Relaxed structures from a DFT study of Zn on Ga's site at the As core of the 30° Shockley partial in GaAs (F-43m)

They can include metastable forms and reference structures, such as a clean host or a free molecule. Learned potentials proposed many of the starting structures, and made any amorphous part.

The defect in the dipole's cell (As288Ga287Zn, charge +1), relaxed in r2SCAN:
576
Lattice="21.4436 -19.6645 0.9696 20.3312 19.6645 -0.8532 0 0 16.0337" pbc="T T T"
As 12.492 9.406 -0.362
Ga 28.722 10.23 -0.29
As 17.192 6.133 -0.187
As 24.15 6.124 -0.156
Ga 19.511 6.94 -0.156
Ga 26.456 6.939 -0.208
As 19.485 9.395 -0.169
As 26.425 9.391 -0.215
Ga 14.825 10.212 -0.236
Ga 21.8 10.206 -0.165
As 14.854 12.675 -0.209
Ga 24.111 13.479 -0.158
Ga 17.255 3.681 -0.12
Ga 24.217 3.671 -0.099
As 21.802 12.661 -0.13
Ga 17.183 13.485 -0.139
As 24.137 15.929 -0.083
Ga 15.216 0.414 0.044
Ga 22.025 0.399 0.045
As 17.252 15.944 -0.05
Ga 19.582 16.777 -0.027
As 12.978 -0.455 0.126
Ga 26.863 -2.859 0.238
Ga 12.981 -2.914 0.278
As 29.296 -6.936 0.402
As 31.643 -3.587 0.395
Ga 10.729 -6.301 0.461
Ga 31.624 -6.069 0.495
As 10.755 -3.897 0.465
As 8.39 -7.002 0.591
Ga 6.094 -2.879 0.699
Ga 33.998 -2.811 0.859
As 6.163 -0.44 0.874
Ga 3.937 0.423 0.958
As 41.225 -0.424 1.101
Ga 38.935 0.411 1.166
As 4.241 2.873 1.211
As 34.164 -0.37 1.287
Ga 6.615 3.673 1.314
As 6.642 6.141 1.375
Ga 34.491 3.747 1.506
As 34.53 6.189 1.539
Ga 8.984 6.931 1.561
Ga 11.328 10.254 1.616
As 9.56 -0.591 1.73
As 11.421 2.801 1.691
As 32.192 2.992 1.678
As 13.686 6.13 1.72
Ga 29.909 6.999 1.671
As 29.891 9.437 1.69
Ga 13.728 3.671 1.795
As 27.622 6.136 1.788
Ga 16.011 6.943 1.802
Ga 22.989 6.938 1.849
As 15.998 9.402 1.781
As 22.96 9.392 1.836
Ga 18.321 10.212 1.832
Ga 25.27 10.208 1.798
As 25.265 12.66 1.827
As 18.43 2.858 1.909
As 25.382 2.856 1.91
Ga 20.741 3.671 1.919
Ga 27.681 3.679 1.851
As 20.677 6.125 1.858
As 18.338 12.67 1.869
Ga 20.657 13.488 1.884
Ga 23.03 16.781 1.949
As 23.219 -0.419 2.048
As 30.044 -0.41 1.954
Ga 25.521 0.402 2.009
As 20.712 15.945 1.971
As 16.274 -0.414 2.11
Ga 11.747 0.37 2.052
Ga 18.571 0.407 2.068
As 18.734 -16.789 2.211
Ga 21.048 -15.96 2.176
As 21.044 -3.685 2.189
Ga 16.404 -2.867 2.213
Ga 23.357 -2.872 2.192
As 21.113 -13.504 2.256
Ga 16.502 -12.67 2.314
Ga 23.437 -12.689 2.267
As 16.506 -10.219 2.336
As 23.455 -10.229 2.294
Ga 18.815 -9.406 2.293
Ga 25.78 -9.415 2.337
As 18.791 -6.952 2.274
As 25.77 -6.956 2.308
Ga 14.154 -6.154 2.348
Ga 21.104 -6.14 2.259
As 14.111 -3.701 2.301
As 28.053 -3.679 2.285
Ga 30.374 -2.823 2.322
Ga 28.096 -6.136 2.38
Ga 9.555 -2.963 2.38
Ga 32.17 0.652 2.383
As 30.451 -10.255 2.484
Ga 11.877 -9.437 2.465
As 11.859 -6.996 2.489
As 32.793 -6.933 2.534
Ga 7.234 -6.172 2.608
As 7.247 -3.733 2.661
Ga 35.133 -6.152 2.754
As 35.19 -3.692 2.843
Zn 7.501 0.426 2.751
Ga 37.544 -2.892 2.931
As 2.844 -0.421 2.973
Ga 0.562 0.417 3.037
As 37.79 -0.438 3.15
Ga 35.506 0.366 3.254
As 7.808 2.809 3.298
As 35.619 2.854 3.464
Ga 10.137 3.6 3.6
As 10.172 6.085 3.594
Ga 33.381 6.99 3.562
As 12.497 9.413 3.648
Ga 31.087 3.847 3.691
As 31.052 6.261 3.679
Ga 12.492 6.939 3.697
Ga 28.736 10.231 3.713
As 14.92 2.855 3.842
As 28.843 2.86 3.843
As 17.186 6.125 3.823
Ga 26.464 6.95 3.797
As 19.486 9.395 3.838
As 26.431 9.402 3.791
Ga 14.825 10.222 3.773
Ga 21.803 10.21 3.843
As 14.846 12.685 3.803
Ga 24.128 13.492 3.847
As 21.916 2.854 3.932
Ga 17.245 3.669 3.892
Ga 24.219 3.671 3.908
As 24.157 6.126 3.85
Ga 19.506 6.937 3.854
As 21.815 12.669 3.877
Ga 17.177 13.488 3.875
As 24.184 15.949 3.923
Ga 22.06 0.402 4.042
Ga 28.916 0.379 3.979
As 17.235 15.946 3.971
Ga 19.562 16.775 3.986
As 19.765 -0.417 4.062
As 26.629 -0.422 4.057
Ga 15.045 0.41 4.082
As 22.192 -16.785 4.176
Ga 17.581 -15.964 4.23
Ga 24.529 -15.964 4.185
As 17.576 -3.689 4.214
As 24.533 -3.69 4.22
Ga 19.878 -2.87 4.184
As 12.725 -0.434 4.186
As 17.645 -13.506 4.303
As 24.594 -13.504 4.274
Ga 19.956 -12.685 4.267
Ga 26.927 -12.686 4.337
As 19.971 -10.227 4.295
Ga 22.289 -9.413 4.293
As 15.328 -6.963 4.337
As 22.269 -6.956 4.272
Ga 17.632 -6.142 4.279
Ga 24.591 -6.146 4.297
Ga 12.931 -2.88 4.294
Ga 26.852 -2.868 4.255
As 13.051 -10.24 4.436
As 26.954 -10.221 4.355
Ga 15.351 -9.411 4.351
As 29.3 -6.932 4.41
As 31.66 -3.584 4.399
Ga 29.288 -9.407 4.462
Ga 10.667 -6.128 4.477
Ga 31.63 -6.068 4.501
As 10.625 -3.652 4.478
As 8.381 -6.987 4.594
Ga 6.164 -2.861 4.721
As 6.414 -0.417 4.802
Ga 34.039 -2.848 4.853
Ga 32.254 0.647 4.866
Ga 4.112 0.404 4.951
As 41.156 -0.424 5.129
Ga 38.867 0.414 5.207
As 4.263 2.871 5.208
Ga 6.618 3.69 5.25
As 34.379 -0.435 5.282
As 6.647 6.15 5.378
Ga 34.512 3.752 5.484
As 34.538 6.191 5.547
As 32.229 2.972 5.641
Ga 8.989 6.933 5.557
Ga 11.328 10.257 5.624
As 11.376 2.793 5.704
As 13.674 6.114 5.731
Ga 29.904 7.007 5.709
As 29.889 9.443 5.709
Ga 13.71 3.648 5.812
Ga 27.672 3.684 5.829
As 27.617 6.14 5.796
Ga 16.003 6.934 5.811
As 15.995 9.395 5.787
As 22.958 9.389 5.843
Ga 18.32 10.206 5.839
Ga 25.267 10.2 5.807
As 25.256 12.65 5.84
As 30.243 -0.353 5.95
As 18.435 2.857 5.913
As 25.375 2.856 5.919
Ga 20.745 3.67 5.925
As 20.678 6.124 5.864
Ga 22.99 6.935 5.854
As 18.34 12.665 5.873
Ga 20.66 13.486 5.887
Ga 23.034 16.784 5.939
Ga 18.589 0.407 6.039
Ga 25.484 0.401 6.047
As 20.717 15.944 5.969
As 16.298 -0.42 6.055
As 23.193 -0.422 6.074
As 18.719 -16.787 6.224
Ga 21.038 -15.958 6.186
As 21.041 -3.687 6.204
Ga 16.407 -2.873 6.206
Ga 23.353 -2.874 6.205
As 21.109 -13.501 6.265
Ga 16.508 -12.667 6.32
Ga 23.432 -12.681 6.273
As 16.507 -10.217 6.348
As 23.456 -10.222 6.301
Ga 18.817 -9.406 6.304
Ga 25.783 -9.407 6.347
As 18.79 -6.952 6.287
As 25.779 -6.946 6.317
Ga 14.16 -6.16 6.342
Ga 21.103 -6.141 6.271
As 14.116 -3.709 6.277
As 28.077 -3.659 6.29
Ga 30.403 -2.787 6.32
Ga 11.612 0.39 6.258
Ga 11.877 -9.44 6.438
As 11.862 -6.999 6.427
Ga 28.108 -6.122 6.386
As 30.453 -10.254 6.492
As 32.79 -6.931 6.546
Ga 7.228 -6.206 6.624
Ga 9.52 -2.998 6.609
As 7.222 -3.769 6.704
Ga 35.128 -6.15 6.774
As 35.175 -3.689 6.879
As 2.862 -0.414 6.917
Ga 7.315 0.423 6.931
Ga 37.524 -2.88 6.953
Ga 0.58 0.422 6.999
As 9.5 -0.606 7.245
As 37.706 -0.419 7.206
Ga 35.409 0.441 7.342
As 7.751 2.846 7.292
As 35.601 2.899 7.484
Ga 10.138 3.596 7.627
As 10.152 6.08 7.604
Ga 33.374 6.994 7.568
Ga 31.089 3.728 7.678
As 31.071 6.18 7.677
Ga 12.483 6.93 7.706
As 12.492 9.406 7.655
Ga 28.723 10.226 7.725
As 14.943 2.853 7.848
As 28.815 2.884 7.841
As 17.192 6.132 7.83
Ga 26.456 6.938 7.809
As 19.486 9.395 7.847
As 26.425 9.389 7.801
Ga 14.825 10.212 7.78
As 14.853 12.675 7.808
Ga 29.001 0.439 7.914
As 21.911 2.852 7.943
Ga 17.255 3.68 7.896
Ga 24.217 3.67 7.918
As 24.149 6.123 7.861
Ga 19.511 6.94 7.862
Ga 21.802 10.207 7.852
As 21.804 12.664 7.887
Ga 17.183 13.485 7.878
Ga 24.114 13.48 7.857
As 24.138 15.935 7.934
As 26.701 -0.41 8.033
As 17.251 15.944 7.968
Ga 19.58 16.777 7.99
As 12.96 -0.455 8.146
As 19.723 -0.416 8.079
Ga 15.206 0.413 8.064
Ga 22.025 0.398 8.061
As 22.197 -16.782 8.175
Ga 17.58 -15.959 8.246
Ga 24.532 -15.957 8.176
As 17.561 -3.685 8.224
As 24.543 -3.684 8.226
Ga 19.866 -2.869 8.193
As 17.643 -13.502 8.314
As 24.593 -13.5 8.275
Ga 19.956 -12.684 8.277
Ga 26.927 -12.689 8.341
As 19.974 -10.226 8.304
Ga 22.292 -9.411 8.302
As 15.313 -6.96 8.348
As 22.276 -6.954 8.28
Ga 17.621 -6.14 8.289
Ga 24.597 -6.141 8.305
Ga 12.984 -2.915 8.296
Ga 26.864 -2.859 8.255
As 13.03 -10.221 8.443
As 26.953 -10.224 8.364
Ga 15.34 -9.412 8.36
As 29.296 -6.935 8.42
As 31.643 -3.586 8.412
Ga 29.287 -9.41 8.469
Ga 10.729 -6.301 8.478
Ga 31.624 -6.069 8.512
As 10.753 -3.892 8.479
As 8.391 -7.006 8.604
Ga 6.103 -2.897 8.727
Ga 33.998 -2.811 8.876
As 6.139 -0.426 8.884
Ga 3.902 0.44 8.986
As 41.219 -0.423 9.12
Ga 38.931 0.412 9.184
As 4.222 2.884 9.224
As 34.163 -0.369 9.303
Ga 6.587 3.684 9.286
As 6.638 6.144 9.392
Ga 34.491 3.747 9.523
As 34.53 6.188 9.555
Ga 8.983 6.927 9.574
Ga 11.327 10.251 9.634
As 11.423 2.809 9.697
As 32.192 2.992 9.695
As 13.685 6.129 9.736
Ga 29.91 6.996 9.687
As 29.892 9.434 9.706
As 9.576 -0.62 9.773
Ga 13.738 3.671 9.812
As 27.622 6.135 9.805
Ga 16.012 6.943 9.819
As 15.997 9.401 9.798
Ga 18.321 10.211 9.849
Ga 25.269 10.203 9.815
As 25.262 12.655 9.844
As 18.43 2.857 9.925
As 25.382 2.856 9.926
Ga 20.742 3.67 9.935
Ga 27.681 3.679 9.867
As 20.677 6.124 9.874
Ga 22.989 6.936 9.866
As 22.959 9.39 9.853
As 18.338 12.67 9.885
Ga 20.657 13.487 9.901
As 30.044 -0.41 9.971
Ga 25.521 0.402 10.026
As 20.71 15.944 9.988
Ga 23.027 16.776 9.966
As 16.274 -0.416 10.124
As 23.22 -0.419 10.063
Ga 11.761 0.395 10.084
Ga 18.572 0.407 10.082
As 18.732 -16.789 10.229
Ga 21.046 -15.958 10.192
As 21.045 -3.686 10.206
Ga 16.407 -2.869 10.229
Ga 23.358 -2.872 10.209
As 21.111 -13.502 10.273
Ga 16.502 -12.67 10.33
Ga 23.434 -12.686 10.282
As 23.454 -10.228 10.311
Ga 18.816 -9.407 10.309
As 18.792 -6.953 10.29
As 25.77 -6.955 10.327
Ga 21.105 -6.141 10.275
As 14.115 -3.704 10.316
As 28.053 -3.679 10.303
Ga 30.374 -2.823 10.339
As 16.506 -10.22 10.352
Ga 25.779 -9.413 10.356
Ga 14.156 -6.158 10.364
Ga 28.096 -6.136 10.397
Ga 9.556 -3.008 10.413
Ga 32.17 0.652 10.4
As 30.449 -10.259 10.502
Ga 11.878 -9.441 10.479
As 11.862 -7 10.503
As 32.792 -6.936 10.551
Ga 7.235 -6.199 10.623
As 7.25 -3.757 10.678
Ga 35.132 -6.153 10.771
Ga 7.491 0.414 10.767
As 35.189 -3.694 10.86
Ga 37.542 -2.893 10.948
As 2.829 -0.424 10.995
Ga 0.548 0.42 11.057
As 37.787 -0.438 11.168
Ga 35.503 0.366 11.272
As 7.795 2.827 11.285
As 35.618 2.854 11.481
Ga 10.171 3.582 11.629
As 10.162 6.07 11.612
Ga 33.382 6.989 11.579
Ga 31.087 3.847 11.709
As 31.052 6.261 11.697
Ga 12.489 6.928 11.716
As 12.492 9.404 11.665
Ga 28.737 10.224 11.73
As 17.186 6.125 11.84
Ga 26.464 6.949 11.814
As 26.431 9.4 11.809
Ga 14.822 10.217 11.79
As 14.844 12.681 11.82
As 14.924 2.853 11.86
As 21.916 2.854 11.949
As 28.843 2.86 11.86
Ga 17.248 3.669 11.909
Ga 24.219 3.671 11.925
As 24.158 6.125 11.867
Ga 19.507 6.937 11.871
As 19.487 9.394 11.855
Ga 21.804 10.21 11.861
As 21.815 12.668 11.894
Ga 17.175 13.486 11.891
Ga 24.13 13.488 11.866
As 24.183 15.947 11.94
Ga 28.915 0.379 11.996
As 17.232 15.944 11.987
Ga 19.56 16.773 12.003
As 19.767 -0.418 12.076
As 26.628 -0.422 12.074
Ga 15.054 0.408 12.098
Ga 22.061 0.402 12.057
As 22.187 -16.783 12.194
Ga 17.58 -15.964 12.248
Ga 24.521 -15.956 12.205
As 17.578 -3.69 12.231
As 24.532 -3.69 12.238
Ga 19.879 -2.871 12.2
As 12.733 -0.437 12.204
As 17.644 -13.505 12.32
As 24.589 -13.499 12.292
Ga 19.955 -12.685 12.284
As 19.97 -10.227 12.312
Ga 22.288 -9.413 12.311
As 22.269 -6.956 12.29
Ga 17.633 -6.143 12.295
Ga 24.59 -6.145 12.315
Ga 12.939 -2.886 12.309
Ga 26.851 -2.867 12.272
Ga 26.924 -12.689 12.357
As 26.954 -10.225 12.373
Ga 15.352 -9.413 12.367
As 15.329 -6.965 12.354
As 29.3 -6.934 12.427
As 31.66 -3.585 12.417
As 13.052 -10.242 12.452
Ga 29.288 -9.409 12.48
Ga 10.673 -6.142 12.495
Ga 31.629 -6.069 12.518
As 10.637 -3.667 12.504
As 8.385 -6.995 12.612
Ga 6.174 -2.901 12.731
As 6.418 -0.44 12.832
Ga 34.038 -2.849 12.87
Ga 32.254 0.648 12.884
Ga 4.095 0.411 12.958
As 41.149 -0.426 13.147
Ga 38.862 0.415 13.225
As 4.255 2.87 13.225
As 34.378 -0.435 13.3
Ga 6.609 3.668 13.298
As 6.65 6.134 13.391
Ga 34.512 3.752 13.502
As 34.538 6.192 13.564
Ga 8.989 6.925 13.581
Ga 11.327 10.253 13.642
As 11.384 2.784 13.732
As 32.229 2.973 13.659
Ga 29.904 7.007 13.727
As 29.889 9.443 13.728
Ga 13.717 3.647 13.831
Ga 27.672 3.684 13.846
As 13.674 6.112 13.75
As 27.617 6.14 13.814
Ga 16.003 6.933 13.828
As 15.994 9.394 13.804
Ga 25.268 10.199 13.824
As 18.436 2.857 13.931
As 25.375 2.856 13.936
Ga 20.746 3.67 13.942
As 20.679 6.124 13.881
Ga 22.991 6.935 13.87
As 22.958 9.388 13.861
Ga 18.319 10.206 13.856
As 25.257 12.648 13.859
As 18.34 12.664 13.889
Ga 20.659 13.485 13.905
As 30.242 -0.354 13.967
As 20.717 15.943 13.985
Ga 23.034 16.781 13.96
As 16.306 -0.421 14.07
As 23.192 -0.422 14.091
Ga 18.595 0.407 14.054
Ga 25.483 0.401 14.064
As 18.719 -16.787 14.242
Ga 21.037 -15.957 14.206
As 21.04 -3.686 14.221
Ga 16.409 -2.873 14.222
Ga 23.352 -2.873 14.222
As 21.107 -13.501 14.284
Ga 16.507 -12.666 14.338
Ga 23.43 -12.681 14.295
As 23.456 -10.223 14.32
Ga 18.816 -9.406 14.322
As 18.79 -6.952 14.305
As 25.778 -6.947 14.334
Ga 21.102 -6.141 14.288
As 14.119 -3.71 14.295
As 28.076 -3.659 14.306
Ga 30.403 -2.787 14.337
Ga 11.623 0.378 14.277
As 16.507 -10.217 14.366
Ga 25.783 -9.408 14.365
As 11.865 -7.005 14.446
Ga 14.161 -6.162 14.358
Ga 28.107 -6.123 14.403
As 30.451 -10.261 14.509
Ga 11.878 -9.444 14.455
As 32.789 -6.934 14.562
Ga 7.23 -6.21 14.641
Ga 9.526 -3.007 14.628
As 7.227 -3.777 14.724
Ga 35.127 -6.152 14.791
As 35.175 -3.691 14.896
As 2.866 -0.418 14.93
Ga 37.523 -2.881 14.97
Ga 0.582 0.42 15.011
Ga 7.341 0.414 14.977
As 9.524 -0.62 15.25
As 37.705 -0.42 15.224
As 7.758 2.84 15.326
Ga 35.408 0.442 15.36
As 35.601 2.899 15.501
As 10.153 6.076 15.625
Ga 33.374 6.995 15.586
Ga 10.147 3.591 15.658
Ga 31.088 3.729 15.695
As 31.071 6.181 15.695
Ga 12.483 6.93 15.725
Ga 29.001 0.439 15.931
As 14.945 2.854 15.868
As 28.815 2.884 15.858
As 21.911 2.852 15.961
As 19.723 -0.415 16.097
As 26.7 -0.409 16.05
As 22.2 -16.784 16.193
Ga 24.538 -15.964 16.212
As 17.56 -3.684 16.243
As 24.543 -3.683 16.243
Ga 19.865 -2.868 16.211
Ga 17.58 -15.959 16.264
As 17.643 -13.502 16.331
As 24.596 -13.505 16.293
Ga 19.956 -12.684 16.296
As 19.974 -10.226 16.321
Ga 22.291 -9.411 16.321
As 22.275 -6.954 16.298
Ga 17.62 -6.139 16.306
Ga 24.596 -6.14 16.321
Ga 26.931 -12.697 16.361
As 26.955 -10.23 16.378
Ga 15.339 -9.41 16.378
As 15.312 -6.958 16.367
As 13.03 -10.22 16.463
Ga 29.287 -9.411 16.486
